Relaxed structures from a DFT study of a 4-layer stack of WSe2 in AbA BcB AbA BcB stacking; sites lettered from the bottom, anions in capitals

They can include metastable forms, forms that only their symmetry keeps from distorting, and reference structures, such as a clean host or a free molecule. Many lattices were held, and may come from another functional.

A free-standing sheet (8 Se and 4 W atoms), relaxed in optB86b-vdW:
12
Lattice="2.855 -1.6483 0 2.855 1.6483 0 0 0 38" pbc="T T F"
Se 0 0 7.449
W 1.903 0 9.135
Se 0 0 10.825
Se 1.903 0 14.023
W 3.807 0 15.711
Se 1.903 0 17.4
Se 0 0 20.599
W 1.903 0 22.288
Se 0 0 23.977
Se 1.903 0 27.177
W 3.807 0 28.865
Se 1.903 0 30.552
